Relaxed structures from a DFT study of interstitial H in a stack of amorphous HfO2 between TaN(001) electrodes with 4.8 more O per nm²

They can include metastable forms and reference structures, such as a clean host or a free molecule. Learned potentials proposed many of the starting structures, and made any amorphous part.

A periodic cell (HHf57N65O126Ta65), relaxed in r2SCAN:
314
Lattice="11.2093 0 0 0 11.2093 0 -0.2153 0.2225 28.7962" pbc="T T T"
Ta 10.784 0.153 0.042
Ta 3.654 1.162 0.04
N 5.835 1.351 0.063
Ta 7.885 1.909 0.082
Ta 1.073 2.764 0.115
Ta 5.522 3.639 0.07
Ta 9.738 4.277 0.136
N 5.111 5.759 0.134
Ta 7.274 6.306 0.118
Ta 1.998 9.779 0.095
N 4.157 10.194 0.113
N 8.362 10.838 0.111
N 3.285 3.266 0.161
N 0.625 4.885 0.237
N 2.339 7.637 0.243
N 6.828 8.368 0.199
N 11.076 9.238 0.207
N 9.366 6.581 0.261
N 2.88 5.433 1.537
Ta 7.647 3.934 2.044
N 8.976 8.793 2.034
N 6.23 10.399 2.019
Ta 1.637 0.562 2.062
N 3.725 1.291 2.136
Ta 10.284 2.381 2.086
N 0.245 7.061 2.064
N 4.581 7.996 2.091
N 10.594 0.145 2.333
Ta 5.913 1.37 2.317
N 8.133 1.776 2.261
Ta 3.214 3.483 2.306
N 5.45 3.587 2.291
N 7.074 6.065 2.28
Ta 6.816 8.305 2.341
N 2.061 9.543 2.274
Ta 4.102 10.269 2.272
Ta 8.322 10.807 2.279
N 1.186 2.784 2.384
N 9.827 4.514 2.432
Ta 0.887 5.01 2.364
Ta 4.87 5.758 2.366
Ta 9.24 6.67 2.384
Ta 2.452 7.339 2.364
Ta 11.137 9.204 2.402
N 1.643 0.665 4.267
Ta 3.765 0.914 4.258
N 10.102 2.226 4.303
N 7.54 4.014 4.329
Ta 0.288 7.156 4.326
Ta 4.557 7.814 4.318
Ta 7.903 1.805 4.415
Ta 7.254 6.29 4.405
Ta 8.801 8.699 4.38
Ta 6.35 10.625 4.351
N 8.586 10.906 4.416
N 3.2 3.1 4.51
Ta 5.288 3.732 4.485
Ta 2.873 5.363 4.512
Ta 1.841 9.713 4.456
N 4.131 10.003 4.529
Ta 10.748 0.168 4.585
N 5.755 1.579 4.59
Ta 1.046 2.739 4.613
N 0.665 4.969 4.574
N 9.43 6.56 4.604
N 2.414 7.588 4.597
N 6.627 8.439 4.634
Ta 9.742 4.399 4.677
N 5.088 5.82 4.694
N 10.894 9.207 4.67
N 3.564 0.979 6.491
N 6.259 10.634 6.531
Ta 1.436 0.71 6.576
N 7.931 1.809 6.586
Ta 10.126 2.451 6.604
N 5.596 3.74 6.645
Ta 7.774 4.022 6.593
N 4.475 7.961 6.593
N 8.833 8.797 6.639
N 2.024 9.781 6.615
Ta 8.387 10.811 6.584
Ta 3.409 3.151 6.721
Ta 0.64 4.778 6.723
N 2.8 5.379 6.735
N 7.192 6.233 6.652
N 0.306 7.035 6.667
Ta 5.653 1.557 6.796
Ta 9.354 6.822 6.789
Ta 2.379 7.631 6.826
N 10.48 0.224 6.862
N 1.146 2.778 6.917
Ta 6.577 8.409 6.858
Ta 11.094 9.244 6.893
Ta 4.184 10.128 6.859
N 9.787 4.646 7.02
Ta 4.992 5.814 6.977
N 1.576 0.595 8.725
Ta 8.052 2.149 8.734
N 10.129 2.364 8.717
N 8.389 10.863 8.708
Ta 3.787 1.004 8.819
N 7.631 4.158 8.793
Ta 6.31 10.389 8.793
N 3.122 3.093 8.854
Ta 5.289 3.705 8.886
N 0.685 5.008 8.882
Ta 7.189 6.211 8.893
N 9.295 6.803 8.908
Ta 4.579 7.884 8.933
Ta 1.927 9.629 8.893
N 5.964 1.502 8.972
Ta 2.868 5.233 8.979
Ta 0.317 7.266 8.964
N 2.475 7.417 8.976
Ta 10.398 11.197 9.041
N 6.885 8.347 9.06
N 10.861 9.23 9.114
N 4.087 10.012 9.073
Ta 9.859 4.51 9.339
N 4.997 5.796 9.274
Ta 0.885 2.486 9.447
Ta 8.796 8.79 9.748
O 11.104 0.94 10.613
O 7.978 2.224 10.742
O 6.191 10.58 10.792
O 4.03 0.876 10.906
O 10.907 3.51 10.865
O 5.168 3.565 10.871
O 2.691 4.992 10.941
O 7.149 5.918 10.889
O 0.671 7.157 11.033
O 2.179 9.69 10.981
O 9.307 10.319 10.97
O 1.854 2.27 11.132
O 9.723 5.458 11.074
O 4.654 7.904 11.061
Hf 6.044 1.384 11.283
Hf 5.241 5.94 11.543
O 8.478 8.081 11.495
Hf 4.233 9.968 11.568
Hf 0.652 5.24 11.926
Hf 3.408 3.14 12.184
Hf 0.827 0.891 12.399
Hf 8.853 2.619 12.518
Hf 8.572 6.25 12.522
Hf 1.329 8.516 12.516
O 0.183 10.199 12.701
Hf 9.335 9.58 12.825
O 7.478 1.197 12.865
O 5.136 2.347 12.97
O 7.832 4.298 12.952
O 4.307 4.913 13.056
O 6.45 6.636 13.093
O 5.225 10.911 13.055
O 1.828 4.068 13.21
O 10.351 7.886 13.226
O 10.57 1.86 13.321
O 3.189 9.137 13.271
O 2.547 1.359 13.356
O 1.588 6.571 13.385
O 10.475 5.338 13.492
O 7.704 8.935 14.143
Hf 5.918 1.059 14.252
O 9.347 10.865 14.395
Hf 2.955 5.23 14.56
O 8.573 2.662 14.692
O 4.253 6.961 14.715
O 8.359 6.232 14.807
Hf 6.303 7.545 14.84
O 1.217 8.607 14.846
Hf 11.081 6.743 14.854
Hf 7.382 4.263 14.966
O 0.672 0.424 15.16
O 3.238 3.238 15.192
Hf 3.295 8.589 15.337
Hf 2.501 1.277 15.362
Hf 9.991 1.4 15.389
O 4.406 0.712 15.602
O 7.027 0.215 15.743
O 5.984 3.056 15.71
O 5.21 9.233 15.702
O 1.585 6.17 15.902
O 10.09 8.416 15.89
Hf 8.289 9.848 15.892
O -0.06 2.826 16.237
O 6.312 5.903 16.165
Hf 0.442 9.849 16.223
O 2.554 10.278 16.535
O 10.41 5.698 16.683
O 7.43 8.101 16.684
O 3.737 5.149 16.811
O 9.892 10.879 16.782
O 8.306 4.262 16.867
Hf 8.463 6.338 16.908
Hf 4.322 3.232 16.97
Hf 5.458 10.813 17.052
O 2.678 1.982 17.279
O 3.507 7.66 17.282
H 9.95 8.083 17.271
O 8.972 1.869 17.49
Hf 10.389 3.862 17.649
O 5.457 1.628 17.862
Hf 2.099 6.221 17.893
Hf 5.208 6.417 17.902
O 0.841 8.834 17.942
O 7.216 10.246 17.899
O 9.556 7.68 18.14
O 0.794 0.408 18.188
Hf 7.268 2.812 18.223
O 1.22 4.325 18.373
O 5.739 4.282 18.408
Hf 10.028 0.477 18.698
O 7.428 6.345 18.746
Hf 2.309 10.227 18.77
O 4.449 10.631 18.801
Hf 1.712 2.277 18.989
Hf 7.665 8.559 19.01
O 5.636 8.105 19.102
O 10.886 2.429 19.159
O 3.735 5.913 19.223
O 3.651 3.078 19.273
O 8.538 3.765 19.443
O 9.396 9.885 19.358
O 0.965 6.769 19.581
Hf 10.828 8.379 19.731
Hf 4.714 1.302 19.848
O 6.799 1.617 19.862
O 2.671 0.78 20.003
O 2.991 8.954 20.19
O 0.765 9.976 20.207
O 9.173 1.127 20.429
Hf 4.554 4.493 20.439
O 10.358 4.984 20.45
O 8.872 7.593 20.466
Hf 8.356 5.53 20.643
Hf 4.887 9.03 20.839
Hf 10.032 2.881 21.016
O 7.093 9.365 20.974
Hf 1.107 5.421 21.158
Hf 7.513 0.298 21.318
O 6.381 4.901 21.267
O 0.982 3.212 21.353
O 5.343 11.22 21.352
O 4.888 2.699 21.529
O 3.104 5.012 21.701
O 4.863 7.355 21.85
O 10.898 8.342 21.867
Hf 1.765 9.453 21.932
O 8.568 3.893 22.123
O 1.968 7.257 22.204
Hf 8.638 8.46 22.411
O 8.96 10.505 22.421
O 8.811 6.399 22.543
O 3.657 9.867 22.457
O 7.21 1.597 22.741
O 10.415 1.764 22.667
O 0.928 11.173 22.652
Hf 6.362 3.458 22.838
O 0.118 5.459 22.854
Hf 3.774 6.414 23.199
Hf 4.487 0.283 23.332
Hf 1.084 2.301 23.317
Hf 0.373 7.406 23.669
Hf 10.406 11.062 23.692
Hf 9.375 4.827 23.798
O 2.855 1.361 23.919
O 4.844 4.703 23.875
O 6.272 10.794 24.004
O 7.412 8.305 24.082
O 1.477 9.067 24.149
O 9.94 8.751 24.164
O 2.116 3.786 24.324
O 5.311 2.109 24.359
O 4.572 7.909 24.54
O 7.615 3.403 24.558
O 10.77 3.494 24.586
O 2.14 6.616 24.666
O 9.075 0.917 24.811
O 7.993 5.752 24.865
O 0.509 1.075 24.997
O 10.503 6.262 25.021
O 3.827 10.427 25.037
Hf 7.138 1.293 25.057
Hf 6.07 9.28 25.327
Hf 3.927 3.417 25.37
Hf 8.764 7.529 25.55
Hf 2.912 8.423 25.57
Hf 0.938 4.852 25.674
Hf 2.288 0.372 25.776
Hf 10.081 2.211 26.285
Hf 7.419 4.486 26.399
O 6.299 11.186 26.526
O 2.829 4.699 26.555
O 7.832 9.076 26.563
O 3.409 1.727 26.664
O 5.414 3.864 26.744
O 7.859 2.235 26.784
O 9.45 4.337 26.792
O 1.959 9.849 26.819
O 0.652 3.183 26.877
O 10.327 0.322 26.971
O 7.244 6.512 26.956
O 0.965 6.498 27.057
O 3.503 7.18 27.065
O 10.027 8.066 27.086
O 5.049 9.061 27.078
Ta 2.585 5.816 28.261
Ta 8.723 9.003 28.428
Ta 6 10.578 28.367
N 1.393 0.92 28.53
N 9.861 2.399 28.639
N 7.383 4.338 28.612
Ta -0.025 7.313 28.599
Ta 4.354 8.065 28.703

A periodic cell (HHf57N65O126Ta65), relaxed in r2SCAN:
314
Lattice="11.2093 0 0 0 11.2093 0 -0.2153 0.2225 28.7962" pbc="T T T"
Ta 10.787 0.165 0.031
Ta 3.649 1.174 0.036
N 5.838 1.383 0.066
Ta 7.885 1.945 0.08
Ta 1.093 2.79 0.103
Ta 5.525 3.671 0.074
Ta 9.739 4.309 0.133
N 5.123 5.792 0.123
Ta 7.282 6.305 0.097
Ta 2.006 9.803 0.079
N 4.156 10.216 0.106
N 8.373 10.852 0.104
N 3.302 3.284 0.158
N 0.631 4.919 0.219
N 6.872 8.375 0.204
N 11.071 9.251 0.188
N 9.367 6.626 0.258
N 2.358 7.679 0.254
N 2.9 5.466 1.536
Ta 1.643 0.6 2.028
Ta 7.661 3.968 2.043
N 6.24 10.423 2.008
N 3.733 1.309 2.136
Ta 10.293 2.413 2.079
N 0.261 7.09 2.055
N 4.602 8.021 2.099
N 8.998 8.815 2.068
N 10.598 0.173 2.304
Ta 5.921 1.387 2.314
N 8.138 1.8 2.258
Ta 3.231 3.506 2.3
N 5.466 3.612 2.29
Ta 0.901 5.034 2.345
N 7.098 6.105 2.284
Ta 6.846 8.341 2.345
N 2.072 9.582 2.265
Ta 4.112 10.29 2.271
Ta 8.337 10.819 2.274
N 1.2 2.811 2.362
N 9.844 4.544 2.425
Ta 4.889 5.786 2.368
Ta 9.269 6.703 2.387
Ta 2.462 7.368 2.366
Ta 11.152 9.235 2.395
N 1.671 0.704 4.226
Ta 3.791 0.94 4.256
N 10.121 2.239 4.293
N 7.555 4.036 4.317
Ta 0.309 7.166 4.316
Ta 4.565 7.832 4.323
Ta 6.362 10.646 4.34
Ta 7.929 1.824 4.424
Ta 7.291 6.311 4.427
Ta 8.817 8.712 4.39
N 8.602 10.919 4.423
Ta 10.789 0.17 4.541
N 3.219 3.13 4.511
Ta 5.312 3.761 4.48
Ta 2.889 5.388 4.504
Ta 1.867 9.753 4.453
N 4.148 10.027 4.534
N 5.783 1.605 4.584
Ta 1.056 2.762 4.582
N 0.68 4.984 4.556
N 9.469 6.589 4.615
N 2.422 7.616 4.591
N 6.636 8.459 4.631
Ta 9.751 4.434 4.661
N 5.112 5.843 4.69
N 10.927 9.211 4.675
Ta 1.478 0.699 6.54
N 3.59 1 6.487
N 6.284 10.65 6.527
N 7.959 1.829 6.592
Ta 10.146 2.489 6.571
Ta 7.793 4.04 6.58
N 4.512 7.986 6.601
N 8.857 8.804 6.643
N 2.056 9.774 6.629
Ta 8.403 10.815 6.602
N 10.5 0.238 6.743
Ta 3.428 3.167 6.722
N 5.617 3.756 6.657
Ta 0.668 4.801 6.713
N 2.813 5.389 6.708
N 7.18 6.237 6.664
N 0.322 7.049 6.686
Ta 5.674 1.571 6.791
Ta 9.326 6.815 6.806
Ta 2.427 7.639 6.806
N 1.173 2.782 6.856
Ta 6.611 8.416 6.866
Ta 11.104 9.236 6.915
Ta 4.224 10.152 6.872
N 9.812 4.66 7.007
Ta 4.979 5.821 6.986
N 1.597 0.616 8.706
Ta 8.11 2.14 8.737
N 10.183 2.37 8.683
N 8.447 10.915 8.736
Ta 3.813 0.997 8.817
N 3.122 3.098 8.845
N 7.668 4.158 8.774
Ta 6.346 10.416 8.795
Ta 5.281 3.705 8.885
N 0.705 4.981 8.87
Ta 7.287 6.238 8.904
N 9.342 6.78 8.95
N 2.454 7.447 8.942
Ta 4.591 7.868 8.933
Ta 1.87 9.658 8.907
Ta 10.533 11.269 8.865
N 5.996 1.516 8.959
Ta 2.888 5.259 8.973
Ta 0.267 7.263 8.969
N 6.939 8.377 9.067
N 4.076 9.999 9.067
N 10.824 9.252 9.174
Ta 9.875 4.502 9.338
N 5.052 5.789 9.274
Ta 0.927 2.514 9.449
Ta 8.817 8.911 9.853
O 11.072 0.876 10.582
O 8.022 2.224 10.744
O 6.17 10.605 10.784
O 4.058 0.894 10.923
O 5.196 3.506 10.879
O 10.946 3.473 10.856
O 2.721 4.989 10.928
O 7.18 5.88 10.888
O 0.663 7.122 11.012
O 2.135 9.731 10.992
O 1.864 2.212 11.121
O 9.753 5.402 11.082
O 4.658 7.889 11.065
O 9.063 10.309 11.166
Hf 6.094 1.409 11.255
Hf 5.273 5.912 11.541
O 8.516 7.999 11.527
Hf 4.219 9.936 11.545
Hf 0.691 5.188 11.913
Hf 3.444 3.031 12.189
Hf 0.817 0.771 12.337
Hf 8.616 6.19 12.534
Hf 1.3 8.452 12.506
Hf 8.895 2.561 12.551
O 0.124 10.103 12.706
O 7.504 1.142 12.871
Hf 9.292 9.482 12.937
O 5.16 2.212 13.003
O 7.857 4.246 12.979
O 4.362 4.83 13.03
O 6.49 6.599 13.099
O 5.245 10.684 13.101
O 1.873 3.999 13.18
O 10.333 7.767 13.236
O 2.527 1.263 13.34
O 10.579 1.719 13.309
O 1.614 6.511 13.34
O 3.135 9.091 13.255
O 10.522 5.223 13.49
Hf 5.943 0.849 14.22
O 7.689 8.907 14.231
Hf 2.992 5.161 14.508
O 9.425 10.725 14.552
O 8.649 2.627 14.71
O 4.255 6.92 14.664
O 8.46 6.186 14.828
Hf 6.296 7.496 14.844
O 1.17 8.501 14.835
Hf 11.069 6.647 14.856
Hf 7.456 4.256 15.002
O 3.33 3.168 15.133
O 0.668 0.313 15.189
Hf 2.494 1.196 15.348
Hf 3.274 8.53 15.306
Hf 10 1.306 15.439
O 4.422 0.659 15.591
O 5.184 9.164 15.721
O 7.037 0.125 15.791
O 1.623 6.085 15.833
O 6.168 2.991 15.912
O 10.009 8.25 15.964
Hf 8.306 9.742 16.043
O 0.041 2.748 16.13
O 6.306 5.839 16.101
Hf 0.358 9.734 16.177
O 2.542 10.217 16.499
O 10.521 5.633 16.723
O 3.752 5.077 16.789
O 7.391 8.027 16.756
Hf 4.362 3.165 16.929
O 8.384 4.294 16.873
Hf 8.623 6.412 16.939
O 9.893 10.765 16.953
Hf 5.451 10.736 17.071
O 2.726 1.945 17.237
O 3.478 7.59 17.234
O 9.062 1.848 17.429
Hf 10.396 3.715 17.527
Hf 2.105 6.118 17.812
Hf 5.208 6.372 17.848
O 5.434 1.535 17.862
O 0.844 8.828 17.933
O 7.172 10.151 17.957
O 0.858 0.482 18.062
Hf 7.272 2.714 18.072
O 1.199 4.252 18.311
O 5.749 4.205 18.426
O 9.451 7.364 18.563
O 7.254 6.261 18.669
Hf 2.285 10.29 18.695
O 4.423 10.569 18.842
Hf 10.199 0.279 18.88
Hf 1.713 2.272 18.926
O 5.55 8.058 19.124
Hf 7.599 8.454 19.127
O 10.894 2.382 19.166
O 3.638 3.055 19.234
O 3.714 5.867 19.185
O 8.562 3.708 19.36
H 10.627 5.542 19.52
O 0.989 6.678 19.519
O 9.316 9.714 19.463
Hf 10.903 8.352 19.597
Hf 4.699 1.302 19.844
O 6.799 1.625 19.813
O 2.657 0.784 19.982
O 0.555 10.23 20.043
O 2.784 9.006 20.18
O 9.186 1.11 20.428
Hf 4.534 4.457 20.377
O 10.338 5.156 20.364
Hf 8.068 5.409 20.404
Hf 4.768 9.096 20.776
O 8.27 7.341 20.861
Hf 10.015 2.891 20.99
O 6.978 9.48 20.955
Hf 1.241 5.463 21.202
Hf 7.467 0.352 21.3
O 0.951 3.26 21.334
O 6.312 4.9 21.29
O 5.28 11.273 21.373
O 4.85 2.707 21.509
O 3.156 5.003 21.715
O 10.942 8.398 21.703
O 4.785 7.45 21.836
Hf 1.614 9.598 21.889
O 8.667 4.181 22.056
O 1.937 7.207 22.175
O 3.534 9.937 22.404
O 8.907 10.586 22.434
Hf 8.522 8.581 22.465
O 0.798 11.283 22.599
O 7.198 1.691 22.703
O 10.33 1.922 22.677
O 0.136 5.404 22.815
Hf 6.249 3.481 22.903
Hf 3.758 6.478 23.201
O 9.353 6.892 23.182
Hf 4.407 0.292 23.335
Hf 1.019 2.356 23.322
Hf 0.252 7.407 23.565
Hf 9.449 4.884 23.812
Hf 10.343 11.061 23.779
O 2.775 1.352 23.909
O 4.817 4.754 23.907
O 1.421 9.079 24.018
O 6.221 10.855 24.003
O 7.331 8.362 24.065
O 9.974 9.028 24.234
O 5.25 2.147 24.332
O 2.107 3.804 24.342
O 7.561 3.416 24.547
O 4.517 7.96 24.544
O 10.767 3.538 24.628
O 2.102 6.646 24.631
O 9.03 0.972 24.819
O 7.972 5.748 24.826
O 0.465 1.106 24.998
O 3.765 10.439 25.043
Hf 7.101 1.334 25.06
O 10.616 6.252 25.122
Hf 6.035 9.34 25.347
Hf 3.904 3.464 25.405
Hf 8.807 7.545 25.425
Hf 2.809 8.433 25.525
Hf 0.958 4.91 25.697
Hf 2.246 0.418 25.8
Hf 10.07 2.25 26.305
Hf 7.417 4.509 26.383
O 7.853 9.086 26.498
O 6.301 11.223 26.529
O 2.854 4.769 26.568
O 3.411 1.762 26.652
O 5.418 3.888 26.75
O 7.846 2.269 26.784
O 9.437 4.357 26.79
O 1.906 9.863 26.794
O 0.663 3.21 26.878
O 7.269 6.528 26.943
O 10.3 0.341 26.961
O 10.015 8.058 27.046
O 1.026 6.582 27.072
O 3.522 7.269 27.054
O 5.112 9.111 27.119
Ta 2.621 5.893 28.267
Ta 8.712 9.021 28.352
Ta 6.025 10.604 28.39
N 1.392 0.941 28.482
N 9.866 2.423 28.636
N 7.388 4.352 28.606
Ta -0.033 7.348 28.581
Ta 4.368 8.116 28.707

A periodic cell (HHf57N65O126Ta65), relaxed in r2SCAN:
314
Lattice="11.2093 0 0 0 11.2093 0 -0.2153 0.2225 28.7962" pbc="T T T"
Ta 10.757 0.135 0.024
Ta 3.632 1.13 0.049
Ta 7.104 6.261 0.028
N 5.819 1.319 0.064
Ta 7.872 1.905 0.078
Ta 1.044 2.766 0.122
Ta 5.511 3.583 0.079
Ta 9.707 4.268 0.138
Ta 1.95 9.748 0.077
N 4.138 10.155 0.125
N 8.333 10.789 0.107
N 3.26 3.229 0.183
N 0.578 4.879 0.234
N 5.024 5.722 0.168
N 9.255 6.584 0.239
N 6.818 8.352 0.2
N 11.017 9.219 0.181
N 2.323 7.618 0.252
N 2.84 5.416 1.551
N 0.192 7.044 2.02
Ta 1.606 0.517 2.085
N 3.698 1.263 2.15
Ta 10.254 2.361 2.092
Ta 7.591 3.913 2.066
N 4.55 7.98 2.105
N 8.954 8.756 2.092
N 6.19 10.388 2.055
N 10.572 0.109 2.34
Ta 5.891 1.339 2.33
N 8.103 1.75 2.277
Ta 3.175 3.461 2.312
N 5.4 3.567 2.315
N 7.041 6.079 2.253
N 2.028 9.515 2.282
Ta 4.058 10.238 2.27
Ta 8.298 10.777 2.265
N 1.152 2.756 2.396
N 9.781 4.48 2.433
Ta 0.836 5 2.361
Ta 4.831 5.741 2.389
Ta 9.199 6.64 2.381
Ta 2.409 7.333 2.361
Ta 6.786 8.319 2.356
Ta 11.12 9.174 2.369
N 1.595 0.621 4.306
Ta 3.735 0.896 4.276
N 10.095 2.207 4.309
N 7.506 3.994 4.333
Ta 0.333 7.07 4.29
Ta 4.532 7.781 4.34
Ta 7.264 6.25 4.439
Ta 8.75 8.622 4.394
Ta 6.33 10.619 4.369
N 8.554 10.848 4.411
Ta 7.909 1.791 4.452
N 3.167 3.081 4.526
Ta 5.251 3.711 4.515
Ta 2.86 5.343 4.533
Ta 1.836 9.692 4.478
N 4.119 9.987 4.537
Ta 10.686 0.117 4.621
N 5.74 1.566 4.593
Ta 1.024 2.688 4.639
N 0.65 4.902 4.584
N 9.47 6.532 4.566
N 2.416 7.571 4.629
N 6.582 8.418 4.63
N 10.883 9.12 4.566
Ta 9.707 4.385 4.68
N 5.081 5.798 4.698
N 3.537 0.957 6.506
Ta 1.394 0.691 6.614
N 7.912 1.802 6.632
Ta 10.113 2.425 6.623
Ta 7.758 4.01 6.586
N 0.26 7.047 6.642
N 4.454 7.935 6.605
N 8.809 8.761 6.633
N 1.999 9.768 6.64
N 6.288 10.606 6.551
Ta 8.447 10.813 6.605
Ta 3.39 3.122 6.737
N 5.58 3.692 6.675
Ta 0.621 4.759 6.723
N 7.164 6.198 6.663
Ta 9.322 6.766 6.73
Ta 11.026 9.29 6.731
Ta 5.644 1.504 6.809
N 2.781 5.348 6.753
Ta 4.187 10.114 6.839
N 10.478 0.246 6.942
N 1.128 2.766 6.938
Ta 2.329 7.613 6.867
Ta 6.565 8.386 6.861
N 9.774 4.612 7.039
Ta 4.985 5.789 6.985
N 10.145 2.356 8.748
N 8.389 10.848 8.723
N 1.559 0.535 8.759
Ta 3.786 0.968 8.834
Ta 8.056 2.119 8.785
N 7.626 4.116 8.784
N 0.669 5.085 8.837
Ta 6.31 10.35 8.806
N 3.093 3.059 8.868
Ta 5.258 3.644 8.92
Ta 7.187 6.172 8.904
N 9.303 6.806 8.863
Ta 4.593 7.85 8.948
Ta 1.987 9.553 8.902
N 5.966 1.454 8.981
Ta 2.855 5.226 9.013
Ta 0.386 7.262 8.974
N 2.531 7.368 9.03
N 10.899 9.235 8.968
N 6.882 8.304 9.059
N 4.117 9.981 9.053
Ta 10.383 11.187 9.174
N 4.998 5.746 9.287
Ta 9.899 4.502 9.355
Ta 0.948 2.43 9.484
Ta 8.799 8.729 9.714
O 11.096 0.976 10.687
O 7.955 2.223 10.777
O 11.03 3.557 10.818
O 6.213 10.51 10.797
O 4.042 0.806 10.912
O 5.129 3.475 10.878
O 2.651 4.965 10.934
O 7.184 5.876 10.882
O 9.439 10.286 10.906
O 0.664 7.173 10.998
O 2.218 9.631 10.951
O 9.744 5.448 11.07
O 4.688 7.89 11.064
O 1.903 2.233 11.175
Hf 6.038 1.308 11.335
O 8.472 8.099 11.463
Hf 5.289 5.961 11.569
Hf 4.255 9.96 11.627
Hf 0.67 5.259 11.951
Hf 3.446 3.11 12.29
Hf 0.8 0.974 12.517
Hf 1.333 8.551 12.5
Hf 8.788 2.561 12.62
Hf 8.622 6.264 12.556
O 0.216 10.269 12.693
O 7.542 1.001 12.827
Hf 9.335 9.629 12.848
O 5.25 2.367 13.02
O 7.91 4.313 13.031
O 4.317 4.916 13.03
O 5.266 10.988 13.041
O 6.506 6.639 13.072
O 10.349 7.927 13.148
O 1.834 4.077 13.241
O 1.629 6.607 13.338
O 3.202 9.151 13.264
O 2.586 1.345 13.381
O 10.543 1.974 13.394
O 10.501 5.4 13.484
O 7.732 8.945 14.125
Hf 6.063 1.083 14.32
O 9.44 10.835 14.476
Hf 2.996 5.243 14.568
O 4.263 6.955 14.645
O 8.387 2.508 14.717
O 8.417 6.258 14.832
Hf -0.099 6.823 14.845
Hf 6.305 7.568 14.83
O 1.184 8.688 14.75
O 3.371 3.223 15.117
Hf 7.426 4.349 15.066
O 0.657 0.523 15.188
Hf 3.224 8.495 15.343
Hf 2.572 1.195 15.385
O 4.491 0.68 15.579
Hf 9.948 1.464 15.551
O 5.137 9.196 15.666
O 1.726 6.415 15.839
O 10.076 8.401 15.774
O 7.051 11.291 15.763
O 6.106 3.025 15.903
Hf 8.374 9.735 15.963
O 6.237 5.855 16.068
Hf 0.39 9.873 16.169
O 10.939 2.934 16.412
O 2.539 10.319 16.462
O 10.598 5.808 16.644
O 7.322 8.06 16.623
O 3.678 5.163 16.782
O 8.39 4.314 16.857
O 9.908 10.809 16.89
Hf 4.315 3.261 16.972
Hf 8.653 6.485 16.975
Hf 5.464 10.724 17.032
O 2.636 2.059 17.211
O 3.536 7.712 17.294
O 8.841 1.661 17.514
O 5.397 1.584 17.843
Hf 10.386 4.116 17.91
Hf 2.102 6.309 17.877
Hf 5.235 6.446 17.854
O 0.865 8.834 17.871
O 7.206 10.195 17.935
O 0.801 0.463 18.126
Hf 7.231 2.719 18.06
O 9.373 7.974 18.171
O 5.71 4.297 18.392
O 1.271 4.4 18.491
H 9.385 5.692 18.585
O 7.264 6.396 18.672
Hf 2.288 10.268 18.708
Hf 10.04 0.448 18.789
O 4.425 10.615 18.794
Hf 1.682 2.287 18.964
O 5.573 8.146 19.107
Hf 7.616 8.585 19.096
O 10.864 2.421 19.174
O 3.646 3.071 19.228
O 3.727 5.956 19.185
O 8.525 3.64 19.354
O 0.904 6.809 19.542
Hf 10.789 8.418 19.598
O 9.286 9.944 19.632
Hf 4.707 1.307 19.816
O 6.791 1.588 19.789
O 2.657 0.795 19.961
O 0.68 10.084 20.084
O 2.9 8.991 20.166
Hf 4.575 4.502 20.344
O 10.421 4.869 20.336
Hf 8.309 5.431 20.275
O 9.174 1.189 20.48
O 8.778 7.421 20.616
Hf 4.821 9.068 20.803
Hf 10.044 2.907 21.048
Hf 1.145 5.378 21.041
O 7.052 9.383 21.027
O 6.402 4.935 21.172
Hf 7.504 0.334 21.284
O 1.043 3.145 21.302
O 5.329 11.254 21.347
O 4.919 2.745 21.482
O 3.129 4.996 21.651
O 4.81 7.399 21.825
O 10.92 8.48 21.776
Hf 1.679 9.53 21.856
O 8.617 4.184 22.094
O 1.926 7.205 22.109
Hf 8.691 8.603 22.346
O 3.592 9.918 22.411
O 8.939 10.617 22.463
O 0.895 11.255 22.62
O 7.243 1.688 22.692
O 10.406 1.904 22.732
Hf 6.364 3.525 22.787
O 0.164 5.358 22.76
Hf 3.736 6.4 23.126
O 9.381 6.88 23.159
Hf 4.47 0.277 23.308
Hf 1.108 2.33 23.282
Hf 0.342 7.361 23.505
Hf 10.407 11.112 23.744
Hf 9.461 4.897 23.828
O 2.859 1.363 23.916
O 4.858 4.72 23.857
O 7.458 8.416 24.006
O 1.518 9.012 24.03
O 6.264 10.834 23.996
O 10.088 9.051 24.225
O 5.31 2.132 24.327
O 2.152 3.783 24.332
O 7.596 3.476 24.537
O 4.584 7.929 24.525
O 2.176 6.593 24.61
O 10.782 3.562 24.653
O 9.076 1.003 24.822
O 0.523 1.115 25.007
Hf 7.134 1.337 25.022
O 8.114 5.827 24.989
O 3.811 10.415 25.016
O 10.711 6.261 25.084
Hf 8.976 7.655 25.313
Hf 6.08 9.263 25.275
Hf 3.958 3.417 25.351
Hf 2.884 8.418 25.491
Hf 1.007 4.888 25.668
Hf 2.293 0.377 25.759
Hf 10.084 2.259 26.293
Hf 7.398 4.496 26.387
O 7.855 8.954 26.524
O 6.357 11.179 26.504
O 2.89 4.715 26.582
O 3.405 1.71 26.681
O 7.833 2.255 26.781
O 5.412 3.807 26.768
O 9.419 4.337 26.84
O 1.94 9.845 26.797
O 0.661 3.207 26.907
O 10.318 0.339 26.962
O 6.814 6.405 26.961
O 1.048 6.495 27.087
O 3.533 7.238 27.074
O 10.046 7.996 27.059
O 5.096 9.113 27.075
Ta 2.637 5.828 28.265
Ta 6.015 10.594 28.325
Ta 8.699 8.914 28.363
N 1.369 0.917 28.565
N 9.835 2.389 28.648
N 7.365 4.324 28.631
Ta -0.023 7.275 28.59
Ta 4.37 8.119 28.682
